Relaxed structures from a DFT study of interstitial Cu at the Σ13 (510)[001] symmetric tilt grain boundary in diamond-cubic Si

They can include metastable forms and reference structures, such as a clean host or a free molecule. Learned potentials proposed many of the starting structures, and made any amorphous part.

A periodic cell (CuSi232), relaxed in r2SCAN:
233
Lattice="10.8885 0 0 5.4442 13.8801 0 0 0 31.4618" pbc="T T T"
Si 5.145 6.46 0.142
Si 10.589 6.46 0.142
Si 5.901 10.18 0.208
Si 11.345 10.18 0.208
Si 4.126 8.571 0.441
Si 9.571 8.571 0.441
Si 6.006 2.33 0.935
Si 11.45 2.33 0.936
Si 3.392 4.999 0.863
Si 8.836 4.999 0.863
Si 7.07 6.339 1.66
Si 12.514 6.339 1.66
Si 8.103 12.95 1.915
Si 13.547 12.951 1.915
Si 6.408 11.23 2.232
Si 11.852 11.23 2.232
Si 4.645 3.731 2.335
Si 10.089 3.731 2.335
Si 8.503 8.058 2.533
Si 13.947 8.059 2.534
Si 1.681 1.076 2.67
Si 7.125 1.076 2.668
Si 9.976 12.316 3.242
Si 15.42 12.317 3.241
Si 5.911 5.34 3.41
Si 11.356 5.34 3.41
Si 3.154 2.608 3.77
Si 8.598 2.608 3.769
Si 7.334 9.707 3.755
Si 12.778 9.707 3.756
Si 4.473 7.02 4.217
Si 9.918 7.02 4.217
Si 0.356 0.092 4.334
Si 5.8 0.094 4.332
Si 1.867 4.258 4.904
Si 7.311 4.258 4.903
Si 8.706 11.218 4.902
Si 14.15 11.219 4.901
Si 5.891 8.612 5.287
Si 11.336 8.612 5.287
Si 4.481 1.637 5.455
Si 9.924 1.637 5.453
Si 3.182 5.936 5.882
Si 8.626 5.936 5.881
Si 7.253 12.851 5.865
Si 12.697 12.853 5.862
Si 5.893 3.228 6.482
Si 11.335 3.228 6.481
Si 4.603 10.171 6.489
Si 10.047 10.171 6.49
Si 7.239 7.531 6.922
Si 12.682 7.531 6.923
Si 3.146 0.534 7.02
Si 8.591 0.534 7.02
Si 4.535 4.879 7.483
Si 9.977 4.879 7.483
Si 5.926 11.808 7.526
Si 11.369 11.812 7.521
Si 8.646 9.09 8.036
Si 14.091 9.091 8.035
Si 1.806 2.138 8.074
Si 7.253 2.138 8.076
Si 5.871 6.485 8.539
Si 11.313 6.486 8.539
Si 9.961 13.369 8.635
Si 15.407 13.368 8.635
Si 3.168 3.787 9.069
Si 8.614 3.788 9.074
Si 7.325 10.729 9.074
Si 12.771 10.735 9.066
Si 0.459 1.081 9.68
Si 5.904 1.081 9.679
Si 4.534 8.049 9.695
Si 9.976 8.049 9.697
Si 7.207 5.382 10.103
Si 12.652 5.383 10.099
Si 8.616 12.29 10.273
Si 14.062 12.29 10.272
Si 4.58 2.756 10.649
Si 10.027 2.758 10.656
Si 5.985 9.682 10.664
Si 11.427 9.692 10.651
Si 3.081 6.927 11.223
Si 8.524 6.925 11.232
Si 1.753 0 11.345
Si 7.199 0 11.344
Si 5.86 4.412 11.771
Si 11.32 4.405 11.774
Si 4.615 11.197 11.809
Si 10.059 11.2 11.808
Si 3.192 1.675 12.154
Si 8.63 1.68 12.156
Si 7.252 8.582 12.326
Si 12.705 8.595 12.3
Si 4.402 5.942 12.89
Si 9.854 5.93 12.889
Si 5.784 12.848 13.031
Si 11.234 12.848 13.029
Si 1.921 3.295 13.21
Si 7.322 3.272 13.208
Si 9.128 9.675 13.331
Si 14.574 9.674 13.334
Si 10.833 7.957 13.617
Si 5.375 7.948 13.651
Si 4.357 0.682 13.908
Si 9.787 0.679 13.91
Si 3.29 4.676 14.618
Si 8.708 4.663 14.62
Si 6.102 2.028 14.721
Si 11.58 1.997 14.667
Si 6.854 12.339 15.126
Si 12.295 12.343 15.129
Si 2.441 0.56 15.426
Si 7.866 0.576 15.436
Si 8.633 10.735 15.356
Si 14.089 10.755 15.353
Si 11.509 7.588 15.806
Si 5.155 3.785 15.948
Si 5.939 7.498 15.864
Si 10.641 3.683 15.969
Si 6.939 5.38 16.18
Si 12.455 5.396 16.181
Cu 9.988 5.877 16.291
Si 7.652 8.996 16.573
Si 13.212 9.004 16.625
Si 10.527 11.637 16.663
Si 5.083 11.654 16.665
Si 4.049 7.621 17.413
Si 9.384 7.731 17.478
Si 2.978 1.003 17.649
Si 8.411 0.993 17.661
Si 4.667 2.726 17.971
Si 10.11 2.692 18.006
Si 6.428 10.249 18.075
Si 11.899 10.247 18.07
Si 2.602 5.922 18.28
Si 7.995 5.91 18.29
Si 9.405 12.88 18.407
Si 14.846 12.879 18.415
Si 1.113 1.626 18.996
Si 6.545 1.644 18.984
Si 5.19 8.629 19.166
Si 10.663 8.639 19.178
Si 3.75 4.254 19.497
Si 9.19 4.259 19.494
Si 7.933 11.35 19.509
Si 13.379 11.353 19.522
Si 6.592 6.937 19.99
Si 12.063 6.928 19.964
Si 10.724 13.867 20.076
Si 16.171 13.856 20.083
Si 2.379 2.742 20.645
Si 7.819 2.743 20.642
Si 9.221 9.703 20.649
Si 14.662 9.696 20.651
Si 5.178 5.343 21.047
Si 10.634 5.345 21.031
Si 6.604 12.313 21.201
Si 12.045 12.325 21.2
Si 3.831 1.108 21.61
Si 9.274 1.108 21.608
Si 7.91 8.018 21.63
Si 13.349 8.017 21.631
Si 6.482 3.787 22.236
Si 11.925 3.787 22.233
Si 5.192 10.724 22.231
Si 10.635 10.732 22.232
Si 3.839 6.423 22.682
Si 9.294 6.424 22.673
Si 7.936 13.424 22.764
Si 13.381 13.426 22.766
Si 6.554 9.075 23.229
Si 11.995 9.078 23.228
Si 5.16 2.148 23.271
Si 10.603 2.149 23.27
Si 2.431 4.865 23.787
Si 7.881 4.867 23.782
Si 9.272 11.821 23.825
Si 14.718 11.819 23.822
Si 5.218 7.471 24.288
Si 10.662 7.472 24.288
Si 1.124 0.59 24.381
Si 6.569 0.59 24.384
Si 3.76 3.229 24.817
Si 9.205 3.23 24.817
Si 7.914 10.168 24.823
Si 13.358 10.168 24.82
Si 6.554 5.909 25.443
Si 11.995 5.909 25.446
Si 5.18 12.876 25.424
Si 10.625 12.876 25.426
Si 3.881 8.576 25.85
Si 9.325 8.575 25.851
Si 2.471 1.67 26.019
Si 7.916 1.671 26.02
Si 5.101 4.277 26.405
Si 10.543 4.277 26.407
Si 6.496 11.199 26.403
Si 11.941 11.198 26.402
Si 8.007 7.031 26.973
Si 13.451 7.031 26.973
Si 3.889 0.08 27.09
Si 9.334 0.08 27.089
Si 5.207 9.548 27.536
Si 10.652 9.547 27.535
Si 6.473 2.766 27.551
Si 11.917 2.765 27.551
Si 7.896 12.28 27.896
Si 13.34 12.28 27.895
Si 3.831 5.375 28.065
Si 9.274 5.375 28.067
Si 6.681 8.016 28.636
Si 12.126 8.015 28.637
Si 5.304 1.119 28.773
Si 10.748 1.118 28.773
Si 9.162 10.67 28.971
Si 14.606 10.671 28.971
Si 1.955 4.289 29.074
Si 7.398 4.29 29.075
Si 5.703 6.01 29.392
Si 11.148 6.01 29.392
Si 6.738 13.279 29.647
Si 12.182 13.279 29.646
Si 7.801 9.269 30.371
Si 13.245 9.27 30.371
Si 4.971 11.939 30.444
Si 10.415 11.939 30.443
Si 4.237 1.632 30.865
Si 9.681 1.632 30.865
Si 2.462 3.239 31.099
Si 7.906 3.239 31.099
Si 8.663 13.401 31.164
Si 14.107 13.401 31.164

A periodic cell (CuSi232), relaxed in r2SCAN:
233
Lattice="10.8885 0 0 5.4442 13.8801 0 0 0 31.4618" pbc="T T T"
Si 5.047 6.418 0.222
Si 10.49 6.418 0.222
Si 5.805 10.136 0.288
Si 11.249 10.136 0.288
Si 4.029 8.53 0.522
Si 9.473 8.529 0.522
Si 3.293 4.957 0.943
Si 8.737 4.957 0.944
Si 5.908 2.288 1.016
Si 11.352 2.288 1.017
Si 6.971 6.297 1.741
Si 12.415 6.297 1.74
Si 8.005 12.91 1.996
Si 13.448 12.909 1.995
Si 6.309 11.189 2.312
Si 11.752 11.189 2.313
Si 4.547 3.69 2.416
Si 9.991 3.689 2.417
Si 8.404 8.018 2.614
Si 13.847 8.018 2.614
Si 1.583 1.035 2.752
Si 7.027 1.035 2.751
Si 9.876 12.276 3.323
Si 15.321 12.275 3.322
Si 5.811 5.3 3.492
Si 11.255 5.301 3.491
Si 7.235 9.666 3.837
Si 12.678 9.666 3.837
Si 3.056 2.569 3.852
Si 8.499 2.567 3.853
Si 4.372 6.981 4.298
Si 9.818 6.98 4.299
Si 0.256 0.052 4.415
Si 5.701 0.053 4.414
Si 1.767 4.221 4.984
Si 7.21 4.219 4.986
Si 8.605 11.179 4.984
Si 14.051 11.178 4.981
Si 5.79 8.572 5.368
Si 11.235 8.572 5.369
Si 4.383 1.598 5.537
Si 9.827 1.596 5.539
Si 7.151 12.811 5.948
Si 12.599 12.812 5.943
Si 3.081 5.9 5.965
Si 8.525 5.897 5.963
Si 5.793 3.192 6.568
Si 11.236 3.193 6.563
Si 4.5 10.131 6.572
Si 9.945 10.131 6.572
Si 7.135 7.491 7.004
Si 12.581 7.494 7.008
Si 3.046 0.495 7.1
Si 8.489 0.495 7.104
Si 4.433 4.845 7.566
Si 9.877 4.843 7.565
Si 5.821 11.77 7.608
Si 11.273 11.77 7.602
Si 8.542 9.05 8.116
Si 13.99 9.054 8.122
Si 1.713 2.105 8.154
Si 7.156 2.103 8.162
Si 5.77 6.449 8.626
Si 11.211 6.449 8.625
Si 9.867 13.33 8.708
Si 15.301 13.327 8.722
Si 3.07 3.756 9.159
Si 8.515 3.756 9.161
Si 7.219 10.687 9.153
Si 12.668 10.694 9.156
Si 11.241 1.052 9.749
Si 5.801 1.045 9.76
Si 4.431 8.013 9.783
Si 9.866 8.008 9.779
Si 7.105 5.348 10.192
Si 12.544 5.344 10.19
Si 8.53 12.236 10.339
Si 13.943 12.262 10.365
Si 4.493 2.73 10.735
Si 9.932 2.728 10.742
Si 11.313 9.651 10.733
Si 5.889 9.642 10.754
Si 2.982 6.882 11.312
Si 8.418 6.893 11.32
Si 7.141 13.863 11.374
Si 12.528 13.853 11.436
Si 5.777 4.375 11.874
Si 11.215 4.38 11.878
Si 4.515 11.163 11.883
Si 9.951 11.157 11.896
Si 3.089 1.668 12.233
Si 8.513 1.664 12.229
Si 12.56 8.524 12.38
Si 7.152 8.551 12.421
Si 4.297 5.89 12.98
Si 9.741 5.905 12.983
Si 5.694 12.931 13.046
Si 11.098 12.825 13.108
Si 1.814 3.262 13.315
Si 7.261 3.267 13.32
Si 9.034 9.633 13.426
Si 14.447 9.57 13.393
Si 5.282 7.893 13.741
Si 10.718 7.908 13.747
Si 4.242 0.667 13.981
Si 9.675 0.686 13.986
Cu 4.946 11.221 14.438
Si 3.181 4.651 14.726
Si 8.625 4.662 14.727
Si 6.009 1.993 14.791
Si 11.443 2.006 14.795
Si 12.131 12.314 15.209
Si 6.841 12.3 15.266
Si 7.753 0.523 15.512
Si 2.323 0.568 15.504
Si 8.572 10.675 15.464
Si 13.839 10.676 15.46
Si 5.079 3.748 16.027
Si 10.519 3.759 16.032
Si 5.848 7.468 15.956
Si 11.282 7.454 15.959
Si 12.305 5.349 16.261
Si 6.856 5.354 16.26
Si 7.611 8.918 16.671
Si 13.041 8.888 16.702
Si 5.026 11.588 16.818
Si 10.437 11.581 16.771
Si 3.936 7.575 17.481
Si 9.365 7.576 17.48
Si 2.888 0.963 17.732
Si 8.326 0.967 17.725
Si 4.582 2.685 18.049
Si 10.025 2.685 18.048
Si 6.386 10.171 18.176
Si 11.805 10.186 18.168
Si 2.49 5.862 18.354
Si 7.929 5.86 18.354
Si 9.305 12.833 18.491
Si 14.73 12.841 18.497
Si 1.014 1.597 19.058
Si 6.458 1.598 19.06
Si 5.091 8.575 19.237
Si 10.529 8.575 19.231
Si 3.657 4.209 19.575
Si 9.1 4.209 19.574
Si 7.852 11.302 19.613
Si 13.284 11.298 19.609
Si 6.518 6.891 20.044
Si 11.963 6.895 20.04
Si 10.633 13.821 20.152
Si 16.078 13.82 20.151
Si 2.284 2.696 20.72
Si 7.729 2.696 20.721
Si 9.137 9.651 20.737
Si 14.579 9.654 20.733
Si 5.098 5.301 21.112
Si 10.543 5.303 21.108
Si 6.507 12.275 21.28
Si 11.948 12.276 21.281
Si 3.737 1.062 21.685
Si 9.182 1.061 21.685
Si 7.812 7.975 21.707
Si 13.257 7.976 21.705
Si 6.389 3.741 22.312
Si 11.833 3.743 22.31
Si 5.103 10.683 22.314
Si 10.548 10.681 22.317
Si 3.754 6.382 22.749
Si 9.199 6.381 22.749
Si 7.843 13.38 22.843
Si 13.287 13.379 22.843
Si 5.066 2.103 23.348
Si 10.511 2.104 23.347
Si 6.463 9.033 23.31
Si 11.909 9.032 23.311
Si 2.343 4.823 23.858
Si 7.789 4.823 23.858
Si 9.178 11.774 23.902
Si 14.623 11.774 23.902
Si 5.123 7.428 24.365
Si 10.568 7.428 24.365
Si 1.031 0.545 24.461
Si 6.474 0.544 24.461
Si 3.667 3.185 24.895
Si 9.111 3.184 24.894
Si 7.822 10.123 24.904
Si 13.267 10.123 24.904
Si 6.461 5.865 25.52
Si 11.905 5.865 25.52
Si 5.087 12.831 25.503
Si 10.53 12.831 25.503
Si 3.79 8.531 25.932
Si 9.233 8.531 25.931
Si 2.377 1.627 26.098
Si 7.821 1.626 26.097
Si 5.007 4.233 26.483
Si 10.451 4.233 26.483
Si 6.402 11.153 26.482
Si 11.846 11.153 26.482
Si 7.912 6.988 27.051
Si 13.357 6.987 27.052
Si 3.795 0.035 27.168
Si 9.239 0.035 27.168
Si 6.378 2.722 27.629
Si 11.822 2.721 27.63
Si 5.114 9.503 27.617
Si 10.558 9.503 27.616
Si 7.801 12.236 27.976
Si 13.245 12.236 27.976
Si 3.737 5.331 28.144
Si 9.181 5.331 28.143
Si 6.587 7.971 28.717
Si 12.031 7.971 28.717
Si 5.208 1.075 28.852
Si 10.652 1.075 28.852
Si 9.067 10.626 29.05
Si 14.511 10.626 29.051
Si 1.859 4.245 29.154
Si 7.304 4.245 29.153
Si 5.609 5.966 29.471
Si 11.052 5.966 29.471
Si 6.641 13.234 29.726
Si 12.085 13.234 29.726
Si 7.705 9.226 30.451
Si 13.149 9.227 30.451
Si 4.874 11.895 30.524
Si 10.318 11.895 30.524
Si 4.139 1.588 30.945
Si 9.584 1.588 30.945
Si 2.364 3.196 31.179
Si 7.809 3.196 31.179
Si 8.565 13.357 31.244
Si 14.009 13.357 31.244

A periodic cell (CuSi232), relaxed in r2SCAN:
233
Lattice="10.8885 0 0 5.4442 13.8801 0 0 0 31.4618" pbc="T T T"
Si 5.042 6.421 0.215
Si 10.487 6.421 0.215
Si 5.798 10.141 0.282
Si 11.242 10.141 0.282
Si 4.023 8.532 0.514
Si 9.468 8.532 0.515
Si 3.289 4.96 0.937
Si 8.734 4.96 0.936
Si 5.904 2.291 1.01
Si 11.348 2.291 1.01
Si 6.968 6.301 1.734
Si 12.412 6.301 1.734
Si 8.001 12.913 1.99
Si 13.446 12.914 1.99
Si 6.305 11.192 2.308
Si 11.75 11.192 2.307
Si 4.544 3.693 2.41
Si 9.988 3.693 2.41
Si 8.401 8.021 2.608
Si 13.845 8.021 2.609
Si 1.58 1.039 2.746
Si 7.025 1.039 2.747
Si 9.874 12.28 3.319
Si 15.318 12.28 3.319
Si 5.81 5.303 3.485
Si 11.254 5.303 3.485
Si 3.054 2.572 3.847
Si 8.498 2.573 3.847
Si 7.233 9.67 3.832
Si 12.677 9.67 3.832
Si 4.373 6.984 4.292
Si 9.816 6.984 4.293
Si 0.255 0.056 4.412
Si 5.7 0.056 4.412
Si 1.766 4.223 4.979
Si 7.21 4.224 4.98
Si 8.604 11.182 4.979
Si 14.048 11.183 4.979
Si 5.79 8.576 5.364
Si 11.234 8.577 5.363
Si 4.381 1.601 5.533
Si 9.826 1.602 5.533
Si 7.152 12.817 5.944
Si 12.596 12.816 5.946
Si 3.082 5.901 5.957
Si 8.525 5.902 5.959
Si 5.792 3.195 6.561
Si 11.238 3.194 6.561
Si 4.502 10.137 6.567
Si 9.945 10.136 6.568
Si 7.138 7.497 7.002
Si 12.583 7.497 6.998
Si 3.047 0.5 7.101
Si 8.491 0.501 7.1
Si 4.433 4.846 7.561
Si 9.879 4.846 7.559
Si 5.824 11.775 7.606
Si 11.268 11.773 7.607
Si 8.545 9.058 8.117
Si 13.989 9.057 8.112
Si 1.711 2.107 8.157
Si 7.154 2.106 8.156
Si 5.769 6.452 8.618
Si 11.214 6.454 8.614
Si 9.86 13.335 8.719
Si 15.305 13.336 8.717
Si 3.071 3.759 9.156
Si 8.516 3.757 9.152
Si 7.225 10.7 9.155
Si 12.668 10.694 9.154
Si 5.804 1.05 9.76
Si 11.25 1.051 9.761
Si 4.431 8.016 9.772
Si 9.877 8.015 9.773
Si 7.108 5.351 10.18
Si 12.548 5.354 10.18
Si 8.514 12.26 10.361
Si 13.957 12.256 10.353
Si 4.487 2.728 10.737
Si 9.931 2.728 10.735
Si 11.327 9.647 10.744
Si 5.877 9.654 10.739
Si 2.972 6.904 11.302
Si 8.428 6.89 11.304
Si 12.541 13.847 11.426
Si 7.098 13.857 11.433
Si 5.791 4.365 11.863
Si 11.211 4.388 11.86
Si 4.511 11.168 11.888
Si 9.958 11.162 11.89
Si 8.536 1.646 12.232
Si 3.09 1.661 12.243
Si 12.592 8.548 12.415
Si 7.173 8.563 12.382
Si 4.311 5.916 12.948
Si 9.742 5.908 12.977
Si 5.683 12.813 13.113
Si 11.129 12.811 13.111
Si 1.808 3.278 13.298
Si 7.269 3.251 13.309
Si 9.034 9.639 13.42
Si 14.465 9.643 13.42
Si 5.291 7.935 13.714
Si 10.718 7.91 13.738
Si 4.251 0.653 13.989
Si 9.698 0.656 13.986
Si 8.631 4.648 14.712
Si 6.02 1.986 14.787
Si 11.465 1.998 14.784
Si 3.194 4.638 14.75
Cu 3.472 7.002 15.162
Si 6.752 12.303 15.206
Si 12.2 12.3 15.206
Si 8.537 10.708 15.436
Si 13.98 10.7 15.447
Si 2.326 0.533 15.507
Si 7.775 0.529 15.509
Si 5.892 7.463 15.936
Si 5.107 3.74 16.033
Si 10.511 3.735 16.021
Si 11.275 7.447 15.95
Si 6.881 5.344 16.248
Si 12.286 5.338 16.287
Si 13.05 8.899 16.63
Si 7.623 8.944 16.666
Si 4.98 11.603 16.739
Si 10.426 11.6 16.734
Si 3.888 7.551 17.497
Si 9.347 7.573 17.475
Si 2.88 0.969 17.724
Si 8.32 0.966 17.729
Si 10.015 2.685 18.048
Si 4.574 2.691 18.052
Si 6.342 10.193 18.13
Si 11.783 10.179 18.12
Si 2.445 5.859 18.388
Si 7.918 5.865 18.352
Si 9.302 12.84 18.477
Si 14.743 12.839 18.48
Si 1.006 1.599 19.053
Si 6.448 1.601 19.058
Si 5.096 8.576 19.213
Si 10.52 8.577 19.214
Si 3.643 4.209 19.579
Si 9.089 4.213 19.569
Si 7.826 11.308 19.578
Si 13.271 11.297 19.567
Si 6.509 6.888 20.035
Si 11.934 6.898 20.055
Si 10.623 13.821 20.146
Si 16.067 13.824 20.145
Si 2.273 2.694 20.718
Si 7.719 2.701 20.716
Si 14.56 9.647 20.701
Si 9.117 9.658 20.708
Si 5.083 5.306 21.109
Si 10.521 5.303 21.113
Si 6.498 12.278 21.264
Si 11.945 12.271 21.257
Si 3.727 1.062 21.68
Si 9.172 1.066 21.678
Si 7.803 7.979 21.693
Si 13.246 7.978 21.701
Si 6.378 3.746 22.305
Si 11.821 3.745 22.306
Si 5.085 10.682 22.287
Si 10.531 10.685 22.294
Si 3.74 6.385 22.746
Si 9.18 6.385 22.747
Si 7.831 13.379 22.833
Si 13.276 13.378 22.826
Si 5.055 2.107 23.34
Si 10.499 2.107 23.342
Si 6.448 9.036 23.293
Si 11.892 9.038 23.298
Si 2.331 4.825 23.854
Si 7.773 4.826 23.856
Si 9.17 11.775 23.89
Si 14.613 11.774 23.885
Si 6.465 0.545 24.448
Si 5.113 7.432 24.357
Si 10.557 7.432 24.357
Si 1.02 0.546 24.452
Si 3.656 3.187 24.888
Si 9.1 3.188 24.889
Si 7.809 10.126 24.889
Si 13.253 10.128 24.891
Si 6.448 5.869 25.516
Si 11.893 5.868 25.514
Si 5.075 12.832 25.49
Si 10.52 12.834 25.492
Si 3.777 8.536 25.921
Si 9.22 8.535 25.92
Si 2.366 1.628 26.089
Si 7.81 1.627 26.087
Si 4.995 4.236 26.478
Si 10.44 4.236 26.477
Si 6.392 11.156 26.471
Si 11.836 11.158 26.473
Si 7.902 6.991 27.044
Si 13.347 6.991 27.044
Si 3.785 0.038 27.159
Si 9.229 0.037 27.158
Si 6.369 2.724 27.621
Si 11.813 2.724 27.622
Si 5.103 9.507 27.607
Si 10.547 9.507 27.606
Si 7.791 12.239 27.967
Si 13.235 12.239 27.968
Si 3.726 5.335 28.137
Si 9.171 5.335 28.137
Si 6.577 7.975 28.709
Si 12.021 7.975 28.708
Si 5.199 1.077 28.845
Si 10.643 1.077 28.843
Si 9.057 10.63 29.043
Si 14.502 10.63 29.043
Si 1.85 4.248 29.147
Si 7.295 4.247 29.146
Si 5.6 5.969 29.464
Si 11.044 5.969 29.464
Si 6.633 13.238 29.718
Si 12.077 13.239 29.719
Si 7.697 9.23 30.444
Si 13.141 9.229 30.444
Si 4.867 11.899 30.517
Si 10.311 11.899 30.516
Si 4.133 1.591 30.939
Si 9.578 1.591 30.938
Si 2.359 3.2 31.173
Si 7.803 3.2 31.172
Si 8.558 13.361 31.238
Si 14.003 13.361 31.238

A periodic cell (CuSi232), relaxed in r2SCAN:
233
Lattice="10.8885 0 0 5.4442 13.8801 0 0 0 31.4618" pbc="T T T"
Si 5.042 6.424 0.217
Si 10.486 6.424 0.217
Si 5.8 10.143 0.283
Si 11.244 10.143 0.283
Si 4.024 8.536 0.517
Si 9.469 8.536 0.517
Si 3.289 4.963 0.937
Si 8.733 4.963 0.938
Si 5.903 2.295 1.01
Si 11.348 2.295 1.011
Si 6.967 6.303 1.734
Si 12.411 6.303 1.734
Si 7.999 12.916 1.99
Si 13.443 12.916 1.99
Si 6.303 11.195 2.307
Si 11.747 11.195 2.308
Si 4.542 3.696 2.411
Si 9.986 3.695 2.411
Si 8.399 8.023 2.608
Si 13.842 8.023 2.608
Si 1.577 1.041 2.747
Si 7.022 1.042 2.745
Si 9.87 12.281 3.318
Si 15.315 12.281 3.318
Si 5.807 5.306 3.485
Si 11.252 5.305 3.485
Si 3.05 2.574 3.847
Si 8.495 2.574 3.846
Si 7.228 9.67 3.83
Si 12.673 9.671 3.832
Si 4.367 6.984 4.29
Si 9.813 6.984 4.29
Si 0.251 0.058 4.411
Si 5.695 0.059 4.408
Si 1.762 4.223 4.98
Si 7.207 4.224 4.979
Si 8.598 11.183 4.977
Si 14.043 11.184 4.977
Si 5.782 8.576 5.36
Si 11.227 8.577 5.362
Si 4.376 1.602 5.532
Si 9.82 1.602 5.532
Si 7.146 12.816 5.943
Si 12.591 12.819 5.939
Si 3.078 5.901 5.957
Si 8.524 5.901 5.955
Si 5.788 3.194 6.559
Si 11.231 3.194 6.56
Si 4.494 10.136 6.566
Si 9.937 10.136 6.565
Si 7.131 7.494 6.992
Si 12.575 7.495 6.995
Si 3.04 0.5 7.096
Si 8.484 0.501 7.098
Si 4.428 4.843 7.56
Si 9.872 4.845 7.561
Si 5.816 11.774 7.604
Si 11.258 11.779 7.597
Si 8.529 9.055 8.106
Si 13.978 9.054 8.108
Si 1.703 2.103 8.154
Si 7.149 2.107 8.156
Si 5.771 6.448 8.611
Si 11.211 6.451 8.614
Si 9.852 13.337 8.715
Si 15.297 13.335 8.714
Si 12.657 10.699 9.14
Si 3.067 3.751 9.152
Si 8.51 3.757 9.155
Si 7.214 10.695 9.154
Si 11.241 1.048 9.759
Si 5.796 1.051 9.758
Si 4.43 8.011 9.757
Si 9.857 8.007 9.759
Si 7.099 5.348 10.185
Si 12.545 5.344 10.177
Si 13.938 12.26 10.348
Si 8.503 12.26 10.353
Si 4.48 2.727 10.739
Si 9.925 2.725 10.736
Si 5.866 9.646 10.738
Si 11.279 9.669 10.708
Si 3.009 6.865 11.291
Si 8.419 6.892 11.307
Si 7.088 13.85 11.429
Si 12.532 13.854 11.427
Si 5.772 4.375 11.87
Si 11.225 4.368 11.862
Si 4.501 11.179 11.877
Si 9.941 11.174 11.894
Si 3.084 1.647 12.238
Si 8.526 1.651 12.237
Si 12.573 8.524 12.289
Si 7.139 8.548 12.393
Si 4.305 5.902 12.984
Si 9.732 5.87 12.969
Si 5.67 12.819 13.117
Si 11.123 12.816 13.114
Si 1.821 3.259 13.311
Si 7.261 3.259 13.312
Si 14.539 9.637 13.421
Si 8.987 9.657 13.407
Si 5.298 7.898 13.74
Si 10.629 7.911 13.706
Si 4.244 0.654 13.992
Si 9.686 0.661 13.992
Cu 12.567 8.942 14.555
Si 8.622 4.649 14.728
Si 3.181 4.659 14.717
Si 6.008 1.997 14.792
Si 11.457 1.998 14.791
Si 6.745 12.301 15.206
Si 12.194 12.296 15.206
Si 8.521 10.704 15.441
Si 2.32 0.533 15.511
Si 7.765 0.538 15.511
Si 14.006 10.738 15.47
Si 5.078 3.754 16.026
Si 10.524 3.753 16.026
Si 5.866 7.469 15.951
Si 11.262 7.451 15.968
Si 6.864 5.352 16.259
Si 12.312 5.356 16.253
Si 7.605 8.937 16.664
Si 10.421 11.599 16.73
Si 13.101 8.933 16.798
Si 5.013 11.605 16.776
Si 3.964 7.552 17.49
Si 9.347 7.606 17.491
Si 2.882 0.969 17.728
Si 8.326 0.973 17.728
Si 4.577 2.692 18.046
Si 10.024 2.693 18.048
Si 6.364 10.187 18.162
Si 11.764 10.221 18.166
Si 2.484 5.866 18.353
Si 7.927 5.871 18.354
Si 9.308 12.843 18.484
Si 14.745 12.847 18.491
Si 1.011 1.606 19.058
Si 6.456 1.608 19.058
Si 5.096 8.581 19.241
Si 10.523 8.588 19.239
Si 3.654 4.214 19.574
Si 9.1 4.22 19.572
Si 7.843 11.313 19.597
Si 13.278 11.315 19.599
Si 6.522 6.898 20.048
Si 11.96 6.904 20.037
Si 10.632 13.831 20.149
Si 16.075 13.832 20.153
Si 2.281 2.704 20.72
Si 7.726 2.708 20.717
Si 9.124 9.664 20.736
Si 14.569 9.66 20.724
Si 5.093 5.31 21.11
Si 10.54 5.313 21.107
Si 6.506 12.286 21.273
Si 11.949 12.289 21.279
Si 3.735 1.071 21.683
Si 9.178 1.075 21.684
Si 7.812 7.982 21.71
Si 13.253 7.984 21.703
Si 6.386 3.752 22.309
Si 11.831 3.754 22.308
Si 5.097 10.693 22.304
Si 10.542 10.694 22.311
Si 3.749 6.39 22.747
Si 9.197 6.389 22.75
Si 7.84 13.389 22.839
Si 13.285 13.392 22.841
Si 5.063 2.113 23.344
Si 10.508 2.116 23.345
Si 6.455 9.042 23.305
Si 11.902 9.042 23.305
Si 2.34 4.832 23.857
Si 7.785 4.832 23.857
Si 9.175 11.784 23.899
Si 14.621 11.784 23.896
Si 5.119 7.437 24.362
Si 10.566 7.437 24.364
Si 1.027 0.555 24.456
Si 6.471 0.555 24.459
Si 3.664 3.194 24.891
Si 9.107 3.194 24.892
Si 7.817 10.132 24.898
Si 13.263 10.133 24.898
Si 6.457 5.874 25.517
Si 11.902 5.874 25.519
Si 5.084 12.841 25.498
Si 10.527 12.841 25.5
Si 3.784 8.54 25.927
Si 9.228 8.54 25.926
Si 2.373 1.636 26.094
Si 7.818 1.636 26.095
Si 5.003 4.242 26.48
Si 10.447 4.242 26.481
Si 6.398 11.163 26.478
Si 11.843 11.162 26.477
Si 7.909 6.996 27.048
Si 13.353 6.996 27.049
Si 3.791 0.044 27.165
Si 9.236 0.043 27.164
Si 6.374 2.73 27.626
Si 11.819 2.73 27.626
Si 5.11 9.512 27.611
Si 10.554 9.512 27.611
Si 7.797 12.245 27.971
Si 13.241 12.244 27.971
Si 3.733 5.339 28.14
Si 9.177 5.34 28.14
Si 6.582 7.98 28.712
Si 12.026 7.98 28.712
Si 5.204 1.083 28.848
Si 10.649 1.083 28.848
Si 9.062 10.635 29.046
Si 14.506 10.634 29.046
Si 1.856 4.254 29.15
Si 7.3 4.254 29.15
Si 5.605 5.975 29.467
Si 11.049 5.974 29.467
Si 6.637 13.243 29.722
Si 12.081 13.243 29.721
Si 7.7 9.234 30.446
Si 13.144 9.234 30.447
Si 4.87 11.903 30.519
Si 10.315 11.903 30.519
Si 4.135 1.595 30.941
Si 9.579 1.595 30.94
Si 2.36 3.203 31.174
Si 7.804 3.203 31.174
Si 8.561 13.365 31.24
Si 14.005 13.364 31.24
